Relaxed structures: MgSi on amorphous Al2O3

The learned potential PET-MAD made the oxide and the electrode by melting and quenching. DFT then relaxed the atoms toward forces of 0.1 eV/Å.

A periodic stack of oxide and electrode (Al58Mg33O87Si32), relaxed in r2SCAN:
210
Lattice="10.5 0 0 0 10.5 0 0 0 28.2971" pbc="T T T"
O 8.96 2.211 0.212
O 0.943 6.471 0.341
O 6.521 6.454 0.286
Al 1.655 2.709 0.401
Al 4.852 0.996 0.623
O 3.444 2.134 0.556
O 9.149 5.551 0.623
O 8.947 8.101 0.564
Al 8.488 9.888 0.557
O 0.328 3.742 1.039
Al 5.207 5.489 1.024
O 2.193 9.339 1.022
O 1.073 1.21 1.385
O 3.559 5.936 1.406
Al 7.514 7.456 1.355
O 6.944 9.072 1.562
Al 0.091 5.338 1.753
Al 9.195 2.023 1.98
O 8.597 0.337 2.07
O 5.801 1.048 2.109
O 7.817 3.103 2.498
O 5.85 4.773 2.462
Al 2.314 9.227 2.771
Al 6.961 10.261 2.866
O 1.222 5.976 2.961
O 7.497 6.718 2.955
Al 7.759 4.846 3.051
Al 2.931 6.266 3.057
Al 1.149 0.992 3.17
O 10.341 2.213 3.338
Al 6.418 2.274 3.257
O 9.512 5.101 3.29
O 2.886 0.293 3.406
O 3.178 7.912 3.382
O 0.664 9.715 3.407
O 7.216 1.004 4.229
Al 5.236 4.721 4.163
O 3.433 4.984 4.184
O 6.229 9.133 4.199
O 5.136 2.917 4.29
Al 0.173 5.86 4.415
Al 6.757 7.433 4.393
O 7.081 4.492 4.663
O 5.4 6.404 4.849
O 1.514 1.626 5.027
Al 0.207 2.807 4.982
Al 0.298 9.102 5.027
Al 2.757 0.401 5.191
O 0.038 7.395 5.168
O 0.936 4.452 5.326
O 9.11 2.532 5.697
O 9.353 9.985 5.661
O 4.408 0.713 5.794
Al 8.095 0.989 5.801
Al 5.536 9.8 5.763
Al 2.688 4.788 5.853
O 7.586 7.479 5.923
O 1.897 9.46 5.851
Al 4.982 2.412 6.003
Al 7.801 3.712 6.052
Al 4.787 6.864 6.435
O 6.697 2.383 6.541
O 3.041 6.453 6.479
O 4.438 8.602 6.456
O 3.851 3.645 6.614
Al 8.335 8.893 6.628
O 7.039 10.186 6.669
Al 2.636 8.258 7.016
O 8.424 4.958 7.051
Al 7.65 6.445 7.694
O 5.847 6.546 7.76
O 8.828 7.949 8.034
Mg 9.348 4.041 8.586
Mg 0.159 7.105 8.702
Mg 3.753 3.401 8.837
Mg 6.713 1.197 8.902
Si 9.42 1.403 9.04
Si 1.355 4.631 9.306
Si 2.469 8.519 9.474
Mg 1.499 0.473 9.561
Mg 5.46 7.182 9.644
Mg 8.704 9.297 9.683
Si 7.774 5.569 10.15
Si 0.337 2.873 10.653
Si 6.181 9.52 10.72
Mg 2.936 6.079 10.895
Si 0.379 8.407 10.997
Mg 4.688 1.299 11.086
Si 5.709 4.935 11.22
Mg 8.095 2.949 11.256
Mg 10.154 5.535 11.339
Si 2.133 1.862 11.905
Mg 7.829 7.446 11.968
Mg 10.131 0.487 12.121
Si 7.334 0.472 12.28
Mg 2.386 9.539 12.433
Mg 4.977 7.89 12.804
Mg 4.183 3.583 13.055
Mg 1.213 4.199 13.54
Si 6.574 5.403 13.518
Si 2.55 6.655 13.451
Si 5.758 1.493 13.729
Mg 10.416 7.446 13.78
Si 8.342 9.302 13.824
Si 8.929 4.65 13.908
Si 4.562 10.113 14.543
Mg 1.902 1.436 14.607
Mg 8.585 1.859 14.611
Si 10.367 10.099 14.856
Si 6.519 8.92 15.295
Mg 2.258 8.648 15.356
Si 5.855 6.685 15.496
Mg 5.868 3.458 15.621
Si 3.051 3.801 15.646
Si 3.515 6.138 15.62
Si 9.333 5.883 15.911
Si 3.456 0.384 16.549
Mg 8.997 8.477 16.842
Mg 7.054 0.436 17.05
Mg 10.392 0.649 17.337
Si 7.349 6.088 17.255
Si 1.559 3.132 17.402
Mg 9.001 3.245 17.593
Si 0.401 5.366 17.636
Si 2.381 6.769 17.703
Si 1.915 9.197 17.995
Si 6.479 4.079 18.129
Si 4.754 0.858 18.503
Mg 5.058 6.793 18.604
Mg 4.013 3.427 18.875
Si 3.853 9.313 19.331
Mg 1.927 1.032 19.474
Mg 8.859 6.019 19.538
Mg 7.125 2.049 19.654
Mg 0.897 3.976 19.816
Mg 8.891 9.832 19.806
Si 9.847 1.917 20.261
O 5.625 6.765 20.523
O 1.559 5.524 20.845
O 3.962 3.779 20.981
O 8.044 4.86 21.051
O 9.456 7.147 21.172
Al 4.591 8.071 21.345
O 6.171 1.626 21.362
O 7.737 9.255 21.423
Al 6.5 5.555 21.455
Al 3.089 5.181 21.642
Al 0.381 6.367 21.864
Al 5.115 2.877 22.04
Al 9.126 3.751 22.005
Al 6.694 0.035 22.079
O 3.663 6.819 22.243
Al 8.235 7.79 22.314
O 5.13 9.547 22.511
O 5.785 4.428 22.739
O 10.32 4.924 22.843
O 6.8 6.749 22.829
O 1.104 7.361 23.118
O 2.57 4.798 23.298
O 4.396 1.92 23.399
O 8.51 3.075 23.437
O 7.279 0.438 23.625
Al 4.472 0.065 23.794
Al 2.722 6.645 23.839
O 8.911 7.623 23.948
Al 5.978 5.676 24.023
Al 1.011 4.584 24.139
O 2.745 0.396 24.328
Al 8.171 1.706 24.346
Al 2.92 2.204 24.432
O 1.312 2.882 24.623
Al 0.064 7.351 24.688
O 4.418 6.066 24.76
O 3.17 8.251 24.793
O 1.305 6.057 25.135
O 0.379 9.091 25.184
Al 2.066 9.555 25.237
O 5.24 0.125 25.442
O 9.596 1.139 25.376
O 7.016 5.855 25.507
Al 7.904 7.51 25.464
O 7.125 2.194 25.714
Al 5.446 1.821 25.809
O 3.931 2.726 25.816
Al 4.342 7.41 25.848
O 7.998 9.234 25.935
Al 0.228 2.394 25.974
Al 9.578 9.989 26.04
O 5.912 8.055 26.171
O 9.473 7.029 26.289
O 10.093 3.891 26.477
Al 6.321 9.715 26.648
O 2.253 9.846 26.941
Al 6.653 5.29 27.157
O 1.215 1.716 27.255
O 3.441 7.297 27.401
Al 7.441 2.124 27.529
Al 3.992 3.285 27.536
O 5.559 2.091 27.644
O 7.58 3.944 27.627
O 5.022 4.736 27.702
O 7.321 0.28 27.754
O 2.479 4.195 27.828
O 10.017 10.086 27.772
Al 9.354 3.933 28.043
Al 9.878 6.913 27.966
Al 3.316 8.982 28.036
O 4.798 9.912 28.09
Al 1.158 0.117 28.225
Al 2.533 5.921 28.189

A periodic stack of oxide and electrode (Al58Mg33O87Si32), relaxed in r2SCAN:
210
Lattice="10.5 0 0 0 10.5 0 0 0 28.3141" pbc="T T T"
O 5.383 0.796 0.213
O 2.501 1.405 0.197
O 6.949 7.361 0.431
Al 8.552 1.091 0.482
O 2.245 9.461 0.461
Al 2.24 7.437 0.886
Al 0.408 9.493 0.874
O 0.269 2.79 1.054
O 5.357 3.318 1.111
O 4.108 7.566 1.095
Al 6.725 4.445 1.199
Al 1.414 4.258 1.325
Al 2.473 0.464 1.65
O 2.239 5.886 1.78
O 0.67 7.905 1.759
O 10.357 4.931 2.019
O 8.778 1.426 2.136
Al 9.535 3.278 2.243
Al 7.264 7.134 2.218
O 0.86 0.153 2.315
O 6.244 5.686 2.322
Al 4.245 2.88 2.449
O 7.87 3.894 2.41
O 2.697 3.658 2.469
O 3.738 1.136 2.801
Al 0.052 6.526 2.751
Al 4.492 7.629 2.836
O 8.796 6.977 3.121
O 6.178 8.218 3.134
Al 10.016 0.892 3.286
Al 2.624 5.181 3.515
O 3.648 8.976 3.736
O 10.143 2.643 3.817
Al 6.815 4.351 3.827
O 5.13 3.57 3.888
O 4.07 6.249 3.911
O 1.205 6.096 4.097
Al 4.202 0.146 4.193
O 9.477 10.311 4.455
O 5.97 0.15 4.635
Al 6.418 8.916 4.792
O 7.511 3.005 4.882
O 6.834 5.836 4.876
O 2.608 3.795 5.002
Al 8.554 6.665 5.004
Al 9.254 3.394 5.19
O 9.372 5.105 5.164
Al 5.198 6.279 5.375
Al 4.277 3.602 5.533
O 7.859 8.345 5.511
Al 6.639 1.61 5.574
O 10.106 7.551 5.607
Al 3.407 8.594 5.581
O 5.121 8.023 5.7
Al 0.927 6.436 5.824
Al 9.467 9.196 5.753
O 3.433 10.384 5.811
O 4.982 2.099 6.154
Al 1.496 3.329 6.337
O 2.428 7.359 6.27
O 10.297 2.629 6.441
O 4.498 5.1 6.44
O 7.711 1.218 6.866
O 1.248 5.012 6.933
O 10.074 10.136 7.103
Al 3.852 1.029 7.221
O 2.491 2.224 7.299
Al 9.43 1.256 7.363
Mg 3.045 5.941 7.669
Si 7.66 4.532 8.316
Mg 10.492 4.849 8.626
Mg 6.917 1.837 8.672
Mg 0.378 9.79 8.904
Si 5.061 0.017 9.201
Mg 1.643 2.085 9.199
Si 0.001 7.319 9.315
Si 6.664 6.349 9.511
Si 9.436 1.505 9.806
Si 2.223 6.551 10.084
Si 6.238 3.966 10.173
Mg 4.59 7.928 10.234
Si 2.855 10.482 10.18
Si 8.679 3.735 10.492
Si 1.984 4.21 10.604
Si 8.513 7.461 10.636
Mg 7.689 10.03 10.562
Mg 4.082 2.584 11.148
Mg 10.255 5.591 11.738
Mg 1.508 8.5 11.772
Mg 10.318 0.585 12.182
Mg 6.328 5.769 12.19
Mg 5.184 10.401 12.404
Si 2.524 0.51 12.528
Mg 6.797 2.84 12.722
Mg 2.919 5.915 12.681
Mg 1.526 2.995 13.078
Mg 8.972 8.379 13.105
Si 4.93 7.841 13.24
Si 7.748 0.412 13.327
Si 4.549 3.983 13.692
Si 9.234 2.389 13.855
Si 0.635 6.809 14.124
Si 7.032 7.029 14.34
Mg 8.67 4.902 14.548
Mg 3.951 1.578 14.601
Mg 1.314 9.669 14.578
Mg 6.197 9.422 15.201
Mg 4.298 6.208 15.255
Si 1.208 1.675 15.559
Mg 1.423 4.513 15.736
Si 5.846 3.808 15.75
Mg 7.324 1.567 15.929
Mg 9.137 7.708 16.087
Si 9.767 2.715 16.294
Si 3.607 9.649 16.32
Si 6.74 6.014 16.537
Mg 1.729 7.509 16.602
Si 2.947 1.531 17.192
Si 7.937 9.741 17.339
Si 4.381 3.402 17.557
Si 3.144 5.435 17.662
Mg 8.796 4.801 17.873
Mg 4.924 7.775 17.897
Si 9.275 1.073 18.087
Si 10.362 7.198 18.488
Si 3.794 10.297 18.64
Si 1.124 5.304 18.744
Mg 1.008 9.703 18.992
Mg 7.895 7.706 19.14
Mg 6.504 0.182 19.292
Si 7.918 2.599 19.5
Mg 0.067 3.023 19.567
Mg 5.364 2.99 19.956
Al 3.059 0.094 21.023
O 1.526 9.673 20.964
O 4.632 1.391 21.234
O 7.815 7.732 21.153
O 6.925 10.231 21.256
O 10.344 2.84 21.514
Al 8.851 1.889 21.681
O 4.784 3.877 21.656
O 9.464 0.2 21.856
O 2.305 1.538 21.909
Al 8.27 9.299 21.973
O 4.215 9.554 22.108
Al 5.568 0.24 22.177
Al 0.403 9.733 22.247
Al 3.742 2.581 22.286
Al 7.314 6.59 22.325
O 5.464 6.727 22.407
Al 1.175 2.742 22.549
O 7.21 4.826 22.685
O 9.867 8.384 22.669
O 2.436 3.937 22.805
Al 5.428 4.98 22.775
Al 4.312 8.004 22.954
O 8.296 2.151 23.473
O 2.785 7.642 23.639
O 5.97 0.912 23.731
O 7.83 9.436 23.816
Al 8.238 3.941 23.895
O 7.867 6.98 23.945
O 1.062 10.033 23.916
O 3.957 2.45 24.12
O 0.699 2.357 24.208
O 9.789 4.639 24.161
Al 9.216 8.103 24.272
Al 3.243 4.06 24.351
Al 7.674 0.649 24.48
O 4.805 4.931 24.459
O 5.227 8.501 24.465
Al 1.675 8.479 24.619
Al 0.424 0.819 24.982
Al 6.804 7.91 25.022
Al 5.111 1.593 25.214
Al 0.394 3.845 25.175
O 0.201 7.67 25.206
O 9.309 0.265 25.49
O 7.457 4.083 25.505
O 2.049 4.605 25.515
Al 4.232 9.178 25.73
O 6.634 0.683 26.004
O 4.062 0.403 26.073
Al 5.774 4.799 26.061
O 8.205 8.302 26.147
O 2.529 9.006 26.088
O 6.4 6.57 26.192
O 1.35 1.105 26.416
O 5.245 3.036 26.465
O 10.143 3.219 26.676
Al 0.156 7.077 26.902
Al 8.501 3.926 26.994
Al 9.131 9.735 26.993
Al 2.672 5.213 27.115
O 9.372 5.875 27.085
O 5.25 8.752 27.125
Al 2.608 0.132 27.182
O 4.39 5.668 27.252
Al 7.816 6.68 27.304
Al 6.197 10.239 27.476
O 1.76 6.688 27.57
Al 0.967 2.288 27.811
O 10.224 8.545 27.755
O 7.209 4.924 27.903
Al 5.843 2.35 27.993
O 7.731 2.499 28.027
O 1.972 3.916 27.996
Al 5.212 7.165 27.991
O 7.803 10.1 28.148
O 10.106 0.42 28.22

A periodic stack of oxide and electrode (Al58Mg33O87Si32), relaxed in r2SCAN:
210
Lattice="10.5 0 0 0 10.5 0 0 0 28.6915" pbc="T T T"
O 8.614 8.544 0.152
O 6.507 0.275 0.313
O 0.993 1.263 0.474
O 8.618 2.294 0.602
O 6.009 7.639 0.579
Al 6.801 6.093 0.723
Al 6.968 9.083 0.775
Al 9.71 7.33 0.868
Al 2.643 1.439 1.205
Al 3.789 6.341 1.279
Al 10.161 2.021 1.424
O 5.278 5.207 1.365
Al 2.186 8.933 1.535
Al 7.459 1.168 1.696
O 8.29 6.519 1.768
O 0.726 7.877 1.76
O 3.336 2.876 1.943
O 6.261 2.384 2.128
O 3.514 7.927 2.242
O 2.41 0.045 2.335
Al 5.033 3.566 2.263
O 2.52 5.47 2.278
O 7.261 9.789 2.394
O 9.181 1.029 2.548
O 0.498 3.16 2.48
Al 1.343 6.598 2.974
Al 2.519 3.743 3.276
O 10.335 5.819 3.29
Al 8.649 6.244 3.469
O 4.343 4.205 3.788
Al 10.243 4.008 3.893
Al 7.223 9.182 4.034
Al 2.236 0.411 4.078
Al 3.785 8.129 4.072
Al 9.482 0.929 4.249
O 8.396 4.614 4.168
O 1.935 7.598 4.296
O 5.633 8.441 4.337
O 2.768 2.034 4.425
O 8.227 7.683 4.391
O 0.553 0.094 4.647
O 1.43 4.36 4.559
O 3.388 9.772 4.784
O 7.924 0.232 4.907
O 9.84 2.519 4.926
Al 4.588 5.024 5.31
O 4.104 6.742 5.275
O 5.584 2.027 5.579
Al 3.898 2.229 5.82
Al 7.775 4.632 5.859
O 6.199 5.47 5.86
Al 5.609 7.521 5.921
Al 1.366 7.58 5.983
O 10.217 8.306 5.98
Al 7.022 1.34 6.178
O 3.516 3.962 6.308
Al 1.788 4.462 6.276
Al 8.681 7.509 6.291
Al 0.333 9.931 6.333
O 8.926 5.782 6.539
Al 3.476 9.844 6.61
O 7.987 2.969 6.708
O 7.083 8.071 6.696
Al 9.816 2.492 6.755
O 1.45 6.082 6.787
O 1.868 9.134 6.783
O 3.377 1.04 7.041
O 4.812 8.819 7.034
O 9.961 0.744 7.071
O 0.491 3.687 7.141
O 7.054 0.298 7.581
Al 6.368 9.181 8.019
Mg 10.384 5.471 8.051
Mg 8.749 0.272 8.668
Mg 3.255 1.479 9.03
Si 9.166 8.089 9.032
Mg 7.696 3.483 9.059
Si 1.048 7.681 9.624
Si 9.876 2.418 10.086
Si 8.518 5.955 10.052
Si 5.492 2.446 10.219
Si 1.66 3.225 10.191
Mg 2.588 5.649 10.194
Si 2.21 9.699 10.259
Mg 6.463 7.856 10.497
Si 0.173 0.314 10.85
Si 9.214 9.04 11.225
Mg 6.244 4.867 11.339
Mg 4.81 10.39 11.366
Si 10.333 6.916 11.542
Si 4.381 6.738 11.707
Mg 7.689 1.818 11.769
Mg 10.175 4.29 12.303
Si 4.657 2.445 12.539
Si 2.282 2.722 12.482
Si 7.296 9.692 12.483
Si 2.113 9.402 12.732
Si 0.891 0.896 12.933
Mg 2.055 6.738 13.258
Mg 8.363 7.191 13.437
Mg 4.544 4.889 13.66
Mg 5.237 8.148 13.777
Si 7.517 4.646 13.898
Mg 6.127 1.014 14.385
Si 1.764 4.174 14.38
Si 3.635 10.312 14.393
Si 8.394 9.687 14.645
Si 9.994 0.982 14.762
Si 8.3 2.632 15.039
Mg 9.781 5.169 15.392
Si 6.183 6.208 15.423
Mg 0.151 8.192 15.392
Mg 3.606 2.459 15.542
Si 2.858 8.355 15.857
Mg 3.095 5.717 16.09
Mg 1.482 0.222 16.437
Mg 6.251 3.762 16.526
Mg 7.994 7.812 16.601
Mg 4.546 10.41 16.837
Mg 1.123 3.347 16.999
Mg 7.94 0.447 17.055
Si 9.004 2.934 17.364
Mg 4.972 7.477 17.626
Si 10.175 9.14 17.945
Si 1.849 7.954 18.109
Si 2.758 1.647 18.391
Si 1.601 5.541 18.428
Mg 9.421 5.695 18.38
Mg 3.891 4.097 18.475
Si 6.19 9.645 18.714
Mg 5.62 1.704 18.936
Mg 10.448 1.203 18.969
Si 7.469 3.639 19.07
Si 8.249 8.52 19.275
Mg 3.199 9.806 19.586
Mg 6.628 6.125 19.845
Mg 3.436 6.562 19.959
O 9.531 1.179 20.705
Al 8.721 10.114 21.211
Al 8.283 2.406 21.261
O 2.751 9.779 21.621
O 10.413 9.408 21.677
O 6.949 6.283 21.841
O 7.439 0.784 21.896
O 3.303 6.74 21.926
O 4.871 1.59 22.046
O 7.064 3.669 22.057
O 1.503 1.838 22.165
O 5.378 8.978 22.154
Al 1.202 10.48 22.174
O 9.434 3.523 22.254
O 9.668 6.275 22.331
O 3.758 3.803 22.386
Al 8.234 5.078 22.447
Al 3.642 8.445 22.389
Al 5.911 0.191 22.529
Al 3.219 2.064 22.527
Al 5.502 3.233 22.554
Al 6.721 7.842 22.578
Al 9.813 8.014 22.584
O 8.203 8.774 22.618
Al 0.487 3.173 22.951
Al 2.949 5.323 22.951
O 1.254 4.811 23.26
O 1.143 10.226 23.924
O 0.338 7.672 24.05
Al 10.37 5.905 24.051
O 3.307 8.235 24.103
O 3.22 1.542 24.236
O 5.67 0.203 24.275
O 5.603 3.116 24.316
O 8.397 5.487 24.26
O 6.224 7.581 24.292
O 3.858 5.571 24.481
O 0.569 2.562 24.631
Al 1.657 8.655 24.871
Al 1.695 1.009 25.027
Al 4.574 7.166 25.021
Al 4.803 1.663 25.11
Al 7.316 6.488 25.261
Al 4.93 4.394 25.373
O 0.183 5.338 25.777
Al 5.79 9.707 25.805
O 5.864 5.743 25.943
O 2.195 9.951 26.121
O 4.06 3.127 26.194
Al 0.44 3.507 26.182
O 1.943 7.417 26.266
O 8.556 7.058 26.414
O 4.615 8.38 26.367
O 7.333 9.44 26.426
O 5.035 0.631 26.551
O 1.489 1.771 26.71
O 9.38 3.683 27.03
Al 8.781 8.819 27.048
Al 9.287 5.552 27.124
O 10.224 9.769 27.08
O 1.801 4.23 27.339
Al 3.054 8.406 27.263
Al 2.844 2.792 27.351
Al 1.57 6.051 27.371
Al 1.163 0.075 27.587
O 6.409 2.782 27.649
Al 5.502 1.388 28.05
Al 7.954 3.354 28.059
O 7.808 5.155 28.273
O 10.471 6.311 28.279
O 2.999 6.763 28.405
O 3.701 1.692 28.487
O 2.341 9.45 28.562

A periodic stack of oxide and electrode (Al58Mg33O87Si32), relaxed in r2SCAN:
210
Lattice="10.5 0 0 0 10.5 0 0 0 27.4757" pbc="T T T"
O 8.858 5.681 0.05
O 7.881 3.033 0.091
O 5.121 3.122 0.093
O 8.059 0.305 0.404
O 5.806 6.583 0.428
Al 4.828 5.073 0.485
Al 7.596 6.892 0.524
O 3.436 8.351 0.839
O 3.085 5.046 1.012
O 4.111 0.752 1.139
Al 6.498 3.056 1.159
O 0.656 6.308 1.251
Al 5.272 8.163 1.306
Al 2.618 10.072 1.343
Al 0.443 1.954 1.369
O 7.334 8.465 1.421
Al 2.09 7.417 1.569
O 1.308 3.333 1.909
O 5.945 4.507 1.937
O 1.714 0.935 2.05
Al 8.03 0.736 2.068
O 6.516 1.66 2.258
O 9.541 1.591 2.401
O 8.07 6.256 2.353
O 1.612 8.948 2.43
Al 1.944 4.882 2.527
Al 9.857 6.244 2.533
Al 5.049 0.675 2.602
O 5.147 9.447 2.641
O 5.345 7.084 2.947
Al 6.488 5.752 3.059
O 2.561 6.557 3.056
O 9.768 7.947 3.125
Al 8.067 8.448 3.092
Al 2.368 2.234 3.162
O 0.309 5.173 3.542
O 7.962 10.243 3.494
O 3.015 3.861 3.641
O 3.897 1.357 3.763
Al 0.584 8.828 3.902
Al 10.018 1.283 4.076
Al 5.475 8.491 4.188
O 1.087 1.997 4.38
O 7.192 7.864 4.527
O 6.871 5.125 4.655
Al 2.741 7.041 4.732
O 10.29 10.152 4.714
O 5.779 10.192 4.947
O 8.722 1.946 5.061
Al 7.334 0.627 5.165
Al 3.264 4.197 5.341
Al 0.266 5.272 5.321
O 1.372 8.012 5.271
O 4.112 8.02 5.31
Al 4.62 1.012 5.375
O 6.079 2.076 5.494
O 2.134 5.552 5.529
O 9.384 6.242 5.627
Al 7.671 6.498 5.684
Al 6.307 3.855 5.797
Al 1.205 2.344 6.112
O 0.042 3.694 6.112
O 4.732 4.441 6.202
O 3.605 0.153 6.446
O 2.817 2.855 6.379
Al 9.897 10.188 6.535
O 8.161 0.031 6.614
Al 9.012 2.893 6.615
O 0.699 0.859 6.862
O 7.652 3.925 6.911
Al 4.073 8.998 6.912
Al 1.133 7.753 7.208
O 10.155 8.677 7.344
Si 6.431 6.867 7.807
O 2.498 8.764 7.835
Mg 2.294 0.353 7.9
Mg 3.852 3.759 8.03
Mg 7.368 0.523 8.442
Si 5.807 8.973 8.609
Mg 8.733 8.119 8.667
Mg 7.966 4.597 8.802
Si 9.813 2.26 8.891
Si 1.409 5.728 8.872
Si 5.56 5.421 9.474
Si 1.307 3.359 9.588
Si 3.174 1.803 9.895
Mg 3.138 8.695 9.925
Si 9.518 0.193 9.986
Si 9.86 6.133 10.122
Mg 5.641 2.795 10.347
Si 3.451 6.031 10.298
Si 8.145 2.15 10.606
Si 5.765 9.56 10.888
Mg 1.19 0.75 11.512
Mg 9.912 8.397 11.516
Mg 9.99 3.808 11.662
Mg 7.396 5.821 11.675
Mg 3.196 3.78 11.895
Mg 1.452 6.239 12.069
Si 7.234 8.414 12.349
Mg 4.101 0.469 12.43
Mg 8.477 0.252 12.519
Mg 4.512 7.528 12.55
Si 2.004 8.853 12.478
Si 5.436 4.77 13.178
Mg 6.761 2.397 13.589
Si 1.21 4.043 13.678
Si 0.288 9.804 13.938
Si 2.761 2.173 14.124
Mg 10.124 1.989 14.436
Mg 8.909 4.715 14.624
Mg 6.693 6.695 14.675
Mg 6.895 9.621 14.745
Mg 3.554 5.642 14.979
Mg 9.63 7.659 15.139
Si 5.776 4.017 15.476
Si 0.956 5.609 15.475
Si 1.64 0.637 15.575
Si 4.585 8.248 15.565
Mg 4.552 0.46 15.797
Mg 1.922 8.373 15.97
Si 3.803 2.953 16.132
Mg 8.072 2.438 16.797
Si 7.202 4.977 17.098
Si 0.421 2.067 17.171
Si 2.03 4.063 17.178
Si 7.284 10.477 17.267
Mg 7.818 7.756 17.461
Mg 9.844 5.144 17.689
Mg 5.02 6.513 17.692
Si 10.436 7.899 17.892
Si 4.16 9.098 17.908
Mg 2.701 0.99 18.297
Si 5.431 0.764 18.515
Mg 9.704 10.42 18.48
Si 3.235 5.02 19.002
Mg 2.294 7.564 19.04
Mg 5.624 3.757 19.053
Si 6.295 9.155 19.151
O 9.426 5.145 19.599
Al 10.088 6.729 20.17
O 2.51 0.688 20.34
O 10.186 0.201 20.456
O 6.876 4.345 20.628
Al 8.754 4.002 20.742
O 1.576 8.295 20.799
Al 1.251 10.016 20.879
O 10.306 3.049 21.134
O 7.945 2.277 21.153
O 9.022 7.598 21.232
O 0.844 5.889 21.342
Al 9.479 1.492 21.367
O 4.816 2.752 21.441
Al 3.35 1.73 21.452
Al 0.999 4.155 21.812
Al 7.018 5.544 21.927
O 6.262 7.122 21.874
Al 6.495 2.917 21.96
O 2.478 3.205 22.001
Al 1.964 7.103 22.138
O 8.664 5.003 22.299
Al 7.767 8.149 22.255
Al 3.997 4.103 22.47
O 3.535 8.284 22.461
O 3.475 5.818 22.551
O 1.46 10.308 22.68
Al 4.747 7.077 22.815
O 5.895 4.573 22.935
O 3.875 0.788 22.97
O 7.231 9.601 22.972
O 9.348 0.962 23.086
Al 3.081 9.747 23.246
O 6.482 1.83 23.479
O 0.491 4.521 23.46
Al 9.792 5.999 23.486
O 0.861 7.378 23.612
O 8.249 7.101 23.7
Al 7.705 0.53 23.754
Al 0.389 0.628 23.826
Al 4.82 1.734 24.154
O 4.255 3.411 24.205
O 5.425 6.755 24.432
O 0.998 2.036 24.718
Al 5.208 4.908 24.84
O 3.008 9.055 24.895
Al 0.184 3.696 24.966
Al 7.144 6.842 25.037
Al 1.219 8.411 25.071
O 9.557 5.46 25.237
O 0.544 10.088 25.211
O 7.819 0.358 25.529
O 9.109 2.964 25.478
O 6.862 5.092 25.603
O 4.534 0.866 25.697
Al 1.331 1.068 26.232
O 4.087 5.033 26.246
Al 8.348 4.397 26.276
Al 3.925 9.668 26.306
O 0.99 4.547 26.399
O 7.671 7.882 26.386
O 0.889 7.511 26.478
Al 8.671 1.601 26.65
O 2.533 2.466 26.85
Al 0.034 6.05 26.815
Al 7.243 9.588 26.827
Al 2.611 4.25 26.921
O 2.411 10.367 27.05
O 5.483 9.286 27.091
Al 4.09 1.776 27.188
O 10.423 1.474 27.257
